Relaxed structures from a DFT study of Ti on Si's site at the stacking fault (4,1) on (0001) in SiC (P63mc); 4H polytype

They can include metastable forms, forms that only their symmetry keeps from distorting, and reference structures, such as a clean host or a free molecule. Many lattices were held, and may come from another functional. Learned potentials proposed many of the starting structures, and made any amorphous part.

A periodic cell with the fault and a point defect at one site (108 C, 107 Si and 1 Ti atoms), relaxed in r2SCAN:
216
Lattice="9.2277 -5.3276 0 0 10.6552 0 0 0 22.6585" pbc="T T T"
Si 4.614 -2.664 0.003
Si 7.689 -2.664 0.002
Si 0 0 0.002
Si 3.076 0 0.002
Si 6.152 0 0.003
Si 1.538 2.663 0.002
Si 4.614 2.663 0.003
Si 7.69 2.663 0.003
Si 0 5.327 0.003
Si 3.076 5.327 0.003
Si 6.152 5.327 0.003
Si 1.538 7.991 0.002
C 4.614 -2.664 1.895
C 7.69 -2.664 1.894
C 0 0 1.894
C 3.076 0 1.895
C 6.152 0 1.895
C 1.538 2.664 1.895
C 4.614 2.664 1.895
C 7.69 2.664 1.895
C 0 5.327 1.895
C 3.076 5.327 1.895
C 6.152 5.327 1.895
C 1.538 7.991 1.895
Si 6.152 -3.552 2.517
Si 1.538 -0.888 2.517
Si 4.614 -0.888 2.518
Si 7.69 -0.888 2.517
Si 0 1.776 2.517
Si 3.076 1.776 2.518
Si 6.152 1.776 2.517
Si 1.538 4.44 2.518
Si 4.614 4.44 2.517
Si 7.69 4.439 2.517
Si 0 7.103 2.517
Si 3.076 7.103 2.518
C 6.152 -3.552 4.403
C 1.538 -0.888 4.403
C 4.615 -0.888 4.404
C 7.69 -0.887 4.403
C 0 1.776 4.403
C 3.076 1.776 4.404
C 6.152 1.775 4.403
C 1.538 4.44 4.404
C 4.613 4.44 4.403
C 7.689 4.439 4.403
C -0.001 7.104 4.403
C 3.077 7.103 4.403
Si 7.69 -4.44 5.033
Si 3.076 -1.776 5.033
Si 6.154 -1.777 5.032
Si 1.538 0.888 5.034
Si 4.614 0.888 5.033
Si 7.69 0.888 5.035
Si 0 3.552 5.033
Si 3.076 3.552 5.033
Si 6.15 3.551 5.032
Si 1.538 6.217 5.033
Si 4.614 6.215 5.035
Si 0 8.879 5.033
C 3.077 -1.776 6.925
C 6.156 -1.778 6.923
C 1.538 0.888 6.926
C 4.614 0.887 6.925
C 7.69 0.888 6.928
C 6.148 3.55 6.923
C 0.001 3.552 6.925
C 3.075 3.552 6.925
C 1.538 6.22 6.923
C 4.614 6.215 6.928
C 7.689 6.215 6.925
C -0.001 8.879 6.925
Si 1.538 -0.889 7.548
Si 4.619 -0.891 7.543
Si -0.001 1.776 7.548
Si 3.077 1.776 7.548
Si 1.538 4.445 7.544
Si 7.685 4.437 7.543
Si 6.153 -3.553 7.551
Si 7.691 -0.889 7.551
Si 6.151 1.775 7.551
Si 4.613 4.439 7.551
Si 0 7.105 7.551
Si 3.076 7.105 7.551
C 1.538 -0.888 9.436
C 4.624 -0.894 9.424
C 7.692 -0.889 9.44
C 0 1.776 9.436
C 3.077 1.776 9.437
C 6.15 1.774 9.439
C 4.611 4.439 9.44
C 7.68 4.434 9.424
C 1.538 4.451 9.424
C 0 7.106 9.439
C 3.077 7.106 9.439
C 6.154 7.101 9.44
Si 3.088 -0.007 10.048
Si 1.538 2.677 10.048
Si 9.216 5.32 10.048
Si 4.617 -2.666 10.065
Si 7.691 -2.665 10.067
Si 6.155 -0.002 10.065
Si 4.614 2.663 10.067
Si 7.687 2.662 10.065
Si 0 5.331 10.065
Si 3.076 5.331 10.065
Si 6.149 5.325 10.065
Si 1.538 7.992 10.067
C 3.169 -0.054 11.916
C 1.538 2.77 11.917
C 9.136 5.274 11.916
C 7.69 -2.664 11.956
C 6.167 -0.003 11.956
C 9.223 0.013 11.956
C 4.614 2.663 11.956
C 7.681 2.652 11.956
C 3.081 5.341 11.956
C 6.138 5.324 11.956
C 1.538 7.991 11.956
C 4.624 7.98 11.956
Si 6.153 -1.777 12.583
Si 9.219 -1.758 12.582
Ti 1.539 0.887 12.584
Si 4.634 0.886 12.582
Si 7.69 0.888 12.583
Si 9.217 3.535 12.582
Si 3.085 3.569 12.582
Si 6.151 3.551 12.583
Si 1.538 6.216 12.583
Si 4.614 6.215 12.583
Si 7.67 6.214 12.582
Si 3.088 8.862 12.582
C 6.152 -1.776 14.472
C 9.227 -1.775 14.473
C 4.616 0.888 14.473
C 7.69 0.887 14.472
C 3.077 3.552 14.473
C 6.153 3.551 14.472
C 1.538 6.214 14.472
C 4.614 6.215 14.472
C 7.688 6.215 14.473
C 0 8.877 14.473
C 3.077 8.877 14.473
C 1.539 0.887 14.59
Si 9.218 -3.546 15.123
Si 4.614 -0.888 15.105
Si 7.688 -0.887 15.105
Si 3.087 1.781 15.123
Si 6.155 1.776 15.105
Si 1.538 4.439 15.105
Si 4.616 4.441 15.105
Si 7.69 4.439 15.105
Si 0 7.101 15.105
Si 3.077 7.101 15.105
Si 6.15 7.103 15.105
Si 1.539 9.755 15.123
C 6.151 -3.552 16.998
C 9.219 -3.547 17.013
C 4.613 -0.888 16.998
C 7.689 -0.887 16.997
C 3.086 1.78 17.013
C 6.154 1.776 16.998
C 1.538 4.438 16.998
C 4.615 4.44 16.998
C 7.691 4.44 16.998
C 0 7.101 16.998
C 3.077 7.101 16.998
C 1.539 9.756 17.013
Si 6.152 -1.776 17.627
Si 9.226 -1.773 17.633
Si 1.538 0.887 17.625
Si 4.618 0.887 17.633
Si 7.69 0.887 17.627
Si 9.226 3.548 17.633
Si 3.078 3.554 17.633
Si 6.153 3.551 17.627
Si 1.539 6.214 17.627
Si 4.614 6.215 17.627
Si 7.686 6.215 17.632
Si 3.078 8.875 17.633
C 3.078 -1.777 19.524
C 6.152 -1.776 19.52
C 1.538 0.887 19.52
C 4.616 0.887 19.524
C 7.69 0.887 19.52
C 0 3.553 19.523
C 3.076 3.553 19.524
C 6.152 3.551 19.52
C 9.226 3.55 19.523
C 1.538 6.215 19.52
C 4.614 6.215 19.52
C 7.688 6.214 19.523
Si 6.151 -3.552 20.145
Si 1.538 -0.888 20.144
Si 4.615 -0.889 20.146
Si 7.69 -0.888 20.145
Si 0 1.775 20.144
Si 3.076 1.775 20.144
Si 6.153 1.775 20.145
Si 1.538 4.44 20.146
Si 4.614 4.44 20.145
Si 7.689 4.438 20.146
Si 0 7.102 20.145
Si 3.077 7.102 20.145
C 6.151 -3.552 22.031
C 1.538 -0.888 22.03
C 4.614 -0.888 22.032
C 7.689 -0.888 22.031
C 0 1.776 22.03
C 3.076 1.776 22.03
C 6.152 1.776 22.031
C 1.538 4.44 22.032
C 4.614 4.439 22.031
C 7.689 4.439 22.031
C 0 7.103 22.031
C 3.076 7.103 22.031

A periodic cell with the fault and a point defect at one site (108 C, 107 Si and 1 Ti atoms), relaxed in r2SCAN:
216
Lattice="9.2277 -5.3276 0 0 10.6552 0 0 0 22.6585" pbc="T T T"
Si 4.613 -2.664 0
Si 7.689 -2.664 0.001
Si -0.001 0 0.001
Si 3.075 0 0.001
Si 6.151 0 0
Si 1.538 2.664 0.001
Si 4.613 2.664 0.001
Si 7.689 2.664 0.001
Si -0.001 5.327 0
Si 3.075 5.327 -0.001
Si 6.151 5.328 0.001
Si 1.537 7.991 0.001
C 4.614 -2.664 1.892
C 7.689 -2.664 1.893
C 0 0 1.893
C 3.076 0 1.893
C 6.152 0 1.89
C 1.538 2.664 1.893
C 4.614 2.664 1.892
C 7.689 2.664 1.893
C 0 5.328 1.892
C 3.076 5.328 1.89
C 6.151 5.328 1.893
C 1.538 7.991 1.893
Si 6.151 -3.552 2.516
Si 1.538 -0.888 2.516
Si 4.615 -0.888 2.514
Si 7.689 -0.887 2.515
Si 0 1.776 2.516
Si 3.076 1.776 2.516
Si 6.151 1.775 2.514
Si 1.538 4.44 2.514
Si 4.613 4.44 2.514
Si 7.689 4.44 2.516
Si 0 7.103 2.516
Si 3.076 7.102 2.514
C 6.151 -3.552 4.402
C 1.539 -0.889 4.402
C 4.616 -0.888 4.4
C 7.688 -0.886 4.4
C 0 1.777 4.402
C 3.076 1.776 4.402
C 6.151 1.774 4.4
C 1.539 4.441 4.4
C 4.612 4.44 4.4
C 7.689 4.439 4.402
C 0 7.103 4.402
C 3.077 7.102 4.4
Si 7.689 -4.439 5.032
Si 3.08 -1.779 5.026
Si 6.153 -1.776 5.033
Si 1.539 0.888 5.032
Si 4.613 0.887 5.033
Si 7.689 0.889 5.033
Si 6.147 3.549 5.026
Si 0 3.557 5.026
Si 3.075 3.552 5.033
Si 1.539 6.216 5.033
Si 4.614 6.215 5.033
Si 0 8.878 5.032
C 7.69 -4.44 6.925
C 3.086 -1.782 6.913
C 6.154 -1.776 6.927
C 1.538 0.888 6.925
C 4.612 0.886 6.927
C 7.689 0.89 6.927
C 6.142 3.546 6.913
C 0 3.563 6.913
C 3.073 3.551 6.927
C 1.539 6.218 6.927
C 4.615 6.213 6.927
C 0 8.879 6.925
Si 1.55 -0.895 7.535
Si 0 1.79 7.535
Si 7.677 4.432 7.535
Si 6.152 -3.552 7.552
Si 4.617 -0.89 7.552
Si 7.69 -0.884 7.552
Si 3.075 1.775 7.552
Si 6.148 1.774 7.551
Si 1.538 4.443 7.551
Si 4.611 4.438 7.551
Si 0 7.104 7.552
Si 3.079 7.102 7.551
C 6.152 -3.552 9.441
C 1.631 -0.942 9.402
C 4.628 -0.891 9.441
C 7.685 -0.874 9.441
C 3.076 1.776 9.441
C 6.142 1.764 9.441
C 0 1.883 9.402
C 4.599 4.437 9.441
C 7.596 4.386 9.402
C 1.542 4.454 9.441
C -0.001 7.104 9.441
C 3.085 7.092 9.441
Si 4.615 -2.665 10.069
Si 7.681 -2.646 10.068
Ti 0 0 10.068
Si 3.096 -0.002 10.068
Si 6.151 0 10.07
Si 7.678 2.647 10.068
Si 1.546 2.682 10.068
Si 4.613 2.663 10.069
Si 0 5.329 10.069
Si 3.076 5.327 10.07
Si 6.131 5.326 10.068
Si 1.549 7.975 10.068
C 4.613 -2.664 11.958
C 7.688 -2.663 11.96
C 3.077 0 11.96
C 6.152 0 11.96
C 1.539 2.665 11.96
C 4.614 2.664 11.958
C 7.689 2.662 11.96
C 0 5.327 11.958
C 3.076 5.327 11.96
C 6.149 5.328 11.96
C 1.538 7.989 11.96
C 0 0 12.075
Si 7.68 -4.435 12.604
Si 3.075 -1.776 12.585
Si 6.15 -1.775 12.587
Si 1.547 0.893 12.604
Si 4.615 0.889 12.587
Si 7.689 0.886 12.587
Si 0 3.551 12.585
Si 3.077 3.553 12.587
Si 6.151 3.552 12.585
Si 1.538 6.213 12.587
Si 4.612 6.216 12.587
Si 0 8.868 12.604
C 7.68 -4.435 14.49
C 3.075 -1.776 14.474
C 6.15 -1.776 14.475
C 1.547 0.893 14.49
C 4.615 0.889 14.475
C 7.69 0.886 14.475
C 0 3.551 14.474
C 3.077 3.552 14.475
C 6.152 3.552 14.474
C 1.537 6.214 14.475
C 4.612 6.217 14.475
C -0.001 8.869 14.49
Si 6.146 -3.549 15.112
Si 1.538 -0.889 15.109
Si 4.613 -0.887 15.105
Si 7.689 -0.889 15.105
Si 0 1.776 15.109
Si 3.081 1.779 15.112
Si 6.153 1.776 15.105
Si 1.538 4.438 15.105
Si 4.614 4.441 15.105
Si 7.688 4.439 15.109
Si -0.001 7.097 15.112
Si 3.074 7.103 15.105
C 6.149 -3.55 17.002
C 1.537 -0.888 17
C 4.613 -0.887 16.997
C 7.689 -0.889 16.997
C -0.001 1.776 17
C 3.078 1.777 17.002
C 6.152 1.776 16.997
C 1.538 4.439 16.997
C 4.614 4.44 16.997
C 7.689 4.439 17
C -0.001 7.1 17.002
C 3.074 7.103 16.997
Si 7.688 -4.44 17.628
Si 3.075 -1.776 17.627
Si 6.15 -1.775 17.628
Si 1.538 0.888 17.628
Si 4.615 0.888 17.628
Si 7.689 0.886 17.628
Si 0 3.551 17.627
Si 3.077 3.552 17.628
Si 6.151 3.551 17.627
Si 1.538 6.214 17.628
Si 4.612 6.216 17.628
Si -0.001 8.878 17.628
C 7.689 -4.44 19.52
C 3.076 -1.776 19.519
C 6.151 -1.776 19.52
C 1.538 0.888 19.52
C 4.614 0.887 19.52
C 7.689 0.887 19.52
C 0 3.552 19.519
C 3.075 3.552 19.52
C 6.151 3.551 19.519
C 1.538 6.215 19.52
C 4.613 6.215 19.52
C -0.001 8.879 19.52
Si 6.151 -3.552 20.143
Si 1.537 -0.888 20.143
Si 4.613 -0.888 20.143
Si 7.689 -0.888 20.143
Si 0 1.776 20.143
Si 3.076 1.776 20.143
Si 6.151 1.776 20.143
Si 1.538 4.439 20.143
Si 4.613 4.44 20.143
Si 7.689 4.439 20.143
Si 0 7.103 20.143
Si 3.075 7.103 20.143
C 6.151 -3.552 22.029
C 1.538 -0.888 22.029
C 4.613 -0.888 22.029
C 7.689 -0.888 22.029
C 0 1.776 22.029
C 3.076 1.776 22.029
C 6.151 1.776 22.029
C 1.537 4.439 22.029
C 4.614 4.439 22.029
C 7.689 4.44 22.029
C -0.001 7.103 22.029
C 3.075 7.104 22.029

A periodic cell with the fault and a point defect at one site (108 C, 107 Si and 1 Ti atoms), relaxed in r2SCAN:
216
Lattice="9.2277 -5.3276 0 0 10.6552 0 0 0 22.6585" pbc="T T T"
Si 7.69 -2.664 0.005
Si 0.001 -0.001 0.004
Si 3.077 -0.001 0.004
Si 6.153 -0.001 0.004
Si 1.539 2.663 0.004
Si 4.615 2.663 0.004
Si 7.692 2.664 0.005
Si 0 5.327 0.005
Si 3.077 5.327 0.004
Si 6.154 5.327 0.005
Si 1.539 7.99 0.005
Si 4.615 7.99 0.005
C 4.615 -2.665 1.897
C 7.69 -2.664 1.897
C 0.001 -0.001 1.896
C 3.077 -0.001 1.896
C 6.153 -0.001 1.896
C 1.539 2.663 1.896
C 4.615 2.663 1.896
C 7.691 2.663 1.897
C 0 5.327 1.897
C 3.077 5.327 1.896
C 6.153 5.327 1.897
C 1.539 7.99 1.897
Si 6.153 -3.552 2.52
Si 1.539 -0.889 2.519
Si 4.615 -0.889 2.519
Si 7.69 -0.888 2.52
Si 0.001 1.775 2.519
Si 3.077 1.775 2.519
Si 6.153 1.775 2.519
Si 1.539 4.439 2.519
Si 4.615 4.439 2.519
Si 7.691 4.439 2.52
Si 0.001 7.103 2.52
Si 3.077 7.102 2.52
C 6.152 -3.552 4.406
C 1.538 -0.889 4.405
C 4.615 -0.888 4.405
C 7.69 -0.889 4.406
C 0.001 1.775 4.405
C 3.077 1.775 4.405
C 6.153 1.775 4.405
C 1.539 4.439 4.405
C 4.614 4.439 4.405
C 7.69 4.439 4.406
C 0.001 7.103 4.406
C 3.077 7.103 4.406
Si 7.69 -4.44 5.036
Si 3.077 -1.776 5.035
Si 6.152 -1.777 5.036
Si 1.539 0.887 5.035
Si 4.615 0.887 5.035
Si 7.69 0.887 5.036
Si 0.001 3.551 5.035
Si 3.077 3.551 5.035
Si 6.152 3.551 5.035
Si 1.539 6.215 5.036
Si 4.615 6.215 5.036
Si 0.001 8.879 5.036
C 7.69 -4.44 6.928
C 3.076 -1.775 6.926
C 6.152 -1.776 6.928
C 1.538 0.887 6.927
C 4.614 0.887 6.927
C 7.69 0.887 6.928
C 0.001 3.551 6.926
C 3.076 3.551 6.928
C 6.151 3.551 6.926
C 1.538 6.215 6.928
C 4.614 6.215 6.928
C 0 8.879 6.928
Si 7.692 -0.889 7.55
Si 7.688 4.438 7.55
Si 6.152 -3.552 7.553
Si 1.538 -0.888 7.551
Si 4.614 -0.888 7.551
Si 0 1.775 7.551
Si 3.076 1.775 7.551
Si 6.152 1.775 7.551
Si 1.538 4.439 7.551
Si 4.614 4.439 7.551
Si 0 7.103 7.553
Si 3.076 7.105 7.55
C 6.152 -3.552 9.44
C 1.537 -0.888 9.437
C 4.614 -0.888 9.437
C 7.693 -0.89 9.435
C 0 1.775 9.437
C 3.076 1.775 9.439
C 6.152 1.775 9.438
C 1.539 4.44 9.437
C 4.614 4.44 9.437
C 7.687 4.437 9.435
C 0 7.103 9.44
C 3.076 7.107 9.435
Si 4.614 -2.663 10.065
Si 7.691 -2.665 10.065
Si 3.076 -0.001 10.063
Si 6.156 -0.003 10.058
Si 1.538 2.664 10.063
Si 4.615 2.664 10.063
Si 7.689 2.663 10.065
Si 0.001 5.326 10.065
Si 3.076 5.332 10.058
Si 6.151 5.327 10.065
Si 9.223 5.325 10.058
Si 1.538 7.992 10.065
C 6.162 -0.006 11.939
C 3.076 5.338 11.939
C 9.219 5.321 11.94
C 4.615 -2.662 11.954
C 7.692 -2.666 11.954
C 3.076 -0.001 11.952
C 1.538 2.663 11.952
C 4.614 2.663 11.952
C 7.688 2.662 11.954
C 0.003 5.326 11.954
C 6.15 5.326 11.954
C 1.538 7.994 11.954
Si 3.076 -1.775 12.581
Si 6.156 -1.778 12.579
Si 1.527 0.881 12.564
Si 4.626 0.88 12.564
Si 7.693 0.885 12.579
Si 9.225 3.55 12.579
Si 0.001 3.551 12.581
Si 3.076 3.565 12.564
Si 6.151 3.551 12.581
Si 1.539 6.219 12.579
Si 4.614 6.219 12.579
Si 7.687 6.213 12.579
C 1.445 0.833 14.432
C 4.708 0.833 14.432
C 3.076 3.658 14.432
C 3.076 -1.776 14.471
C 6.163 -1.789 14.469
C 7.706 0.884 14.469
C 9.218 3.539 14.469
C 0.002 3.551 14.471
C 6.152 3.551 14.471
C 1.534 6.23 14.469
C 4.619 6.23 14.469
C 7.675 6.211 14.469
Si 6.152 -3.553 15.102
Si 9.208 -3.557 15.1
Si 4.629 -0.905 15.1
Si 7.692 -0.89 15.101
Ti 3.076 1.775 15.107
Si 6.173 1.771 15.1
Si 7.689 4.438 15.101
Si 1.532 4.459 15.1
Si 4.621 4.459 15.1
Si 0.001 7.103 15.102
Si 3.076 7.105 15.101
Si 1.524 9.751 15.1
C 6.153 -3.553 16.995
C 9.225 -3.554 16.997
C 4.618 -0.891 16.997
C 7.691 -0.889 16.996
C 6.156 1.774 16.997
C 1.538 4.442 16.997
C 4.615 4.442 16.997
C 7.691 4.439 16.996
C 0.001 7.103 16.995
C 3.077 7.103 16.996
C 1.536 9.764 16.997
C 3.077 1.775 17.104
Si 3.077 -1.777 17.626
Si 6.155 -1.779 17.627
Si 1.527 0.88 17.643
Si 4.627 0.88 17.643
Si 7.693 0.886 17.627
Si 9.227 3.549 17.628
Si 0.001 3.551 17.626
Si 3.077 3.565 17.643
Si 6.153 3.551 17.626
Si 1.538 6.217 17.627
Si 4.616 6.217 17.627
Si 7.688 6.214 17.628
C 3.077 -1.775 19.52
C 6.154 -1.778 19.52
C 1.53 0.882 19.533
C 4.624 0.882 19.533
C 7.693 0.886 19.52
C 0.002 3.55 19.52
C 3.077 3.561 19.533
C 6.152 3.55 19.52
C 1.539 6.217 19.52
C 4.615 6.217 19.52
C 7.689 6.214 19.521
C -0.001 8.877 19.52
Si 6.153 -3.553 20.145
Si 9.225 -3.553 20.149
Si 4.617 -0.892 20.149
Si 7.692 -0.889 20.145
Si 3.077 1.775 20.142
Si 6.156 1.774 20.149
Si 1.538 4.442 20.149
Si 4.616 4.442 20.149
Si 7.69 4.438 20.145
Si 0.001 7.103 20.145
Si 3.077 7.104 20.145
Si 1.537 9.763 20.149
C 6.153 -3.552 22.032
C 4.615 -0.891 22.034
C 7.691 -0.889 22.031
C -0.001 1.776 22.034
C 3.077 1.775 22.03
C 6.154 1.776 22.034
C 1.537 4.44 22.034
C 4.616 4.44 22.034
C 7.691 4.439 22.031
C 0.001 7.103 22.032
C 3.077 7.102 22.031
C 1.539 9.765 22.034

A periodic cell with the fault and a point defect at one site (108 C, 107 Si and 1 Ti atoms), relaxed in r2SCAN:
216
Lattice="9.2277 -5.3276 0 0 10.6552 0 0 0 22.6585" pbc="T T T"
Si 0 0 -0.001
Si 3.076 0.001 0.001
Si 6.152 0 -0.001
Si 1.538 2.663 0.001
Si 4.613 2.663 0.001
Si 3.076 5.328 -0.001
C 7.688 -2.663 1.889
C 0 0 1.891
C 3.076 0 1.896
C 6.151 0 1.891
C 9.225 0 1.889
C 1.538 2.663 1.896
C 4.613 2.663 1.896
C 7.691 2.665 1.889
C 3.075 5.327 1.891
C 6.153 5.328 1.889
C 1.538 7.989 1.889
C 4.613 7.989 1.889
Si 6.151 -3.552 2.514
Si 9.224 -3.551 2.512
Si 4.614 -0.892 2.512
Si 7.688 -0.888 2.516
Si 3.075 1.776 2.525
Si 6.155 1.777 2.512
Si 1.535 4.442 2.512
Si 4.616 4.442 2.512
Si 7.69 4.44 2.516
Si -0.001 7.103 2.514
Si 3.075 7.102 2.516
Si 1.537 9.763 2.512
C 6.151 -3.552 4.4
C 9.22 -3.549 4.395
C 4.615 -0.896 4.395
C 7.689 -0.888 4.404
C 3.076 1.776 4.43
C 6.159 1.779 4.395
C 1.531 4.445 4.395
C 4.62 4.445 4.395
C 7.69 4.44 4.404
C -0.001 7.103 4.4
C 3.075 7.102 4.404
C 1.537 9.759 4.395
Si 6.154 -1.78 5.036
Si 9.227 -1.776 5.033
Si 1.515 0.874 5.023
Si 4.637 0.874 5.023
Si 7.693 0.888 5.036
Si 9.225 3.548 5.036
Si 3.076 3.579 5.023
Si 6.152 3.552 5.033
Si 1.535 6.219 5.036
Si 4.616 6.219 5.036
Si 7.685 6.216 5.036
Si 3.076 8.878 5.032
C 3.076 -1.775 6.927
C 6.163 -1.79 6.93
C 1.427 0.824 6.887
C 4.725 0.824 6.887
C 7.708 0.885 6.93
C 9.216 3.537 6.93
C 0 3.552 6.927
C 6.151 3.552 6.927
C 3.076 3.68 6.887
C 1.531 6.233 6.93
C 4.621 6.233 6.93
C 7.671 6.213 6.93
Ti 3.076 1.776 7.498
Si 6.152 -3.551 7.559
Si 9.203 -3.554 7.554
Si 4.628 -0.908 7.554
Si 7.691 -0.888 7.554
Si 6.177 1.774 7.554
Si 7.689 4.439 7.554
Si 1.527 4.462 7.554
Si 4.624 4.463 7.554
Si 0 7.104 7.559
Si 3.076 7.105 7.554
Si 1.524 9.747 7.554
C 6.152 -3.552 9.447
C 9.225 -3.551 9.443
C 4.616 -0.891 9.443
C 7.69 -0.888 9.443
C 6.156 1.777 9.443
C 1.536 4.442 9.443
C 4.616 4.443 9.443
C 7.69 4.44 9.443
C 0 7.104 9.447
C 3.076 7.104 9.443
C 1.537 9.764 9.443
C 3.076 1.776 9.522
Si 7.688 -2.663 10.073
Si 0 0 10.069
Si 3.076 -0.007 10.079
Si 6.153 0 10.069
Si 9.227 0.001 10.073
Si 1.532 2.667 10.078
Si 4.62 2.668 10.078
Si 7.692 2.665 10.073
Si 3.076 5.328 10.069
Si 6.154 5.329 10.072
Si 1.538 7.99 10.073
Si 4.614 7.989 10.073
C 4.614 -2.665 11.96
C 7.689 -2.662 11.961
C 0.001 0.001 11.958
C 3.076 -0.008 11.968
C 6.152 0.001 11.958
C 1.531 2.668 11.968
C 4.621 2.668 11.968
C 7.691 2.665 11.961
C -0.001 5.328 11.96
C 3.076 5.327 11.958
C 6.154 5.328 11.96
C 1.539 7.99 11.96
Si 7.691 -4.439 12.585
Si 6.151 -1.775 12.585
Si 9.225 -1.774 12.59
Si 1.538 0.888 12.586
Si 4.614 0.888 12.585
Si 7.69 0.889 12.585
Si 3.076 3.552 12.586
Si 6.156 3.554 12.59
Si 1.538 6.215 12.585
Si 4.615 6.215 12.585
Si 0.001 8.88 12.585
Si 3.076 8.875 12.59
C 7.691 -4.439 14.473
C 6.152 -1.775 14.473
C 9.226 -1.774 14.476
C 1.538 0.888 14.473
C 4.614 0.888 14.473
C 7.69 0.889 14.473
C 3.076 3.552 14.473
C 6.154 3.553 14.476
C 1.538 6.215 14.473
C 4.614 6.215 14.473
C 0.001 8.88 14.473
C 3.076 8.877 14.476
Si 6.152 -3.551 15.102
Si 1.539 -0.888 15.104
Si 4.614 -0.888 15.104
Si 7.689 -0.887 15.104
Si 0 1.777 15.103
Si 3.077 1.776 15.103
Si 6.152 1.776 15.103
Si 1.538 4.44 15.104
Si 4.615 4.44 15.103
Si 7.691 4.441 15.104
Si 0 7.104 15.103
Si 3.076 7.102 15.104
C 6.152 -3.552 16.995
C 1.538 -0.888 16.996
C 4.614 -0.888 16.996
C 7.689 -0.888 16.996
C 0 1.776 16.995
C 3.076 1.776 16.996
C 6.152 1.776 16.995
C 1.538 4.44 16.996
C 4.614 4.439 16.996
C 7.691 4.44 16.996
C 0 7.104 16.995
C 3.076 7.103 16.996
Si 7.69 -4.439 17.624
Si 3.076 -1.776 17.624
Si 6.152 -1.776 17.624
Si 1.538 0.888 17.625
Si 4.614 0.888 17.625
Si 7.69 0.888 17.624
Si 0 3.552 17.624
Si 3.076 3.552 17.625
Si 6.152 3.552 17.624
Si 1.538 6.215 17.625
Si 4.614 6.215 17.624
Si 0.001 8.88 17.624
C 7.69 -4.439 19.517
C 3.076 -1.776 19.517
C 6.151 -1.776 19.517
C 1.538 0.888 19.517
C 4.614 0.888 19.517
C 7.689 0.888 19.516
C 0 3.552 19.517
C 3.076 3.552 19.517
C 6.152 3.552 19.517
C 1.538 6.215 19.517
C 4.614 6.215 19.516
C 0.001 8.879 19.517
Si 6.152 -3.552 20.14
Si 1.538 -0.888 20.141
Si 4.613 -0.888 20.141
Si 7.689 -0.888 20.14
Si 0 1.776 20.141
Si 3.076 1.776 20.141
Si 6.152 1.776 20.141
Si 1.538 4.439 20.141
Si 4.614 4.439 20.141
Si 7.69 4.44 20.14
Si 0 7.103 20.14
Si 3.076 7.103 20.14
C 6.151 -3.552 22.025
C 1.538 -0.888 22.028
C 4.613 -0.888 22.028
C 7.689 -0.888 22.025
C 0 1.776 22.028
C 3.076 1.776 22.028
C 6.151 1.776 22.028
C 1.537 4.439 22.028
C 4.614 4.439 22.028
C 7.69 4.44 22.025
C 0 7.103 22.025
C 3.075 7.103 22.025
Si 7.689 -2.663 22.656
Si 9.226 0 22.656
Si 7.69 2.664 22.656
Si 6.153 5.328 22.656
Si 1.538 7.99 22.656
Si 4.613 7.99 22.656
